Relaxed point defects in Bi4O7 (P-1)

Each is one defect in a periodic cell, named by the atoms that it adds and removes. Nearby atoms may have rearranged, and its site needn't be the most stable one. Unless it was free, the lattice is the bulk crystal's, which may come from another functional.

O in place of one Bi atom (Bi23O43, charge -6, atomic moments summing to 0.9 μB), loosely relaxed in r2SCAN:
66
Lattice="5.324 -4.4556 7.4519 6.6074 -2.347 -7.4512 8.3728 6.8344 -0.0059" pbc="T T T"
Bi 15.008 4.439 -7.385
Bi 12.423 1.563 -6.562
O 10.55 0.516 -5.87
Bi 9.75 -1.792 -5.565
O 7.323 -2.648 -5.425
O 11.213 3.009 -4.948
O 13.461 1.499 -4.658
Bi 9.315 1.988 -4.672
Bi 15.832 2.1 -4.652
O 11.105 -1.913 -3.78
O 12.746 4.851 -3.763
O 8.672 -0.506 -3.475
O 7.545 -1.118 -3.084
Bi 12.597 2.732 -3.027
Bi 10.721 -4.172 -2.934
O 8.58 3.812 -2.867
O 10.385 1.443 -2.795
O 14.926 2.995 -2.847
O 17.236 1.513 -2.673
Bi 3.602 -0.624 -1.966
O 12.848 -0.141 -2.018
Bi 10.35 -0.604 -1.886
O 5.915 0.467 -1.86
O 9.499 -2.897 -1.634
O 11.211 4.074 -1.273
Bi 7.625 -3.931 -1.021
Bi 9.381 3.022 -0.913
O 15.559 0.243 -0.578
O 2.05 0.144 -0.472
O 8.788 0.152 -0.477
O 6.631 -2.135 -0.178
O 13.484 2.133 -0.25
Bi 13.55 0.032 -0.062
O 11.885 -4.729 0.022
Bi 6.745 -0.029 -0.026
O 8.344 4.64 0.105
O 13.737 -2.077 0.239
O 11.544 -0.187 0.506
O 18.288 -0.163 0.508
O 4.702 -0.236 0.588
O 6.857 1.999 0.589
Bi 12.552 3.827 0.804
Bi 11.043 -2.922 0.967
O 10.658 2.795 1.109
O 9.172 -3.839 1.577
O 7.454 -0.382 1.943
Bi 9.992 0.699 1.877
Bi 16.829 0.711 1.949
O 14.209 0.145 1.971
O 3.059 -1.575 2.629
O 9.821 -1.436 2.703
O 13.377 3.09 2.738
O 12.008 -3.108 2.814
Bi 7.876 -2.433 2.849
O 11.578 0.753 3.471
Bi 6.773 1.193 3.514
Bi 13.639 1.25 3.707
O 8.954 1.673 3.831
O 15.676 1.814 3.9
Bi 11.079 -2.048 4.494
O 7.055 -0.748 4.604
O 9.015 -2.914 4.696
Bi 10.425 1.709 5.436
O 13.078 2.302 5.46
O 9.758 -0.523 6.079
Bi 7.88 -1.423 6.468
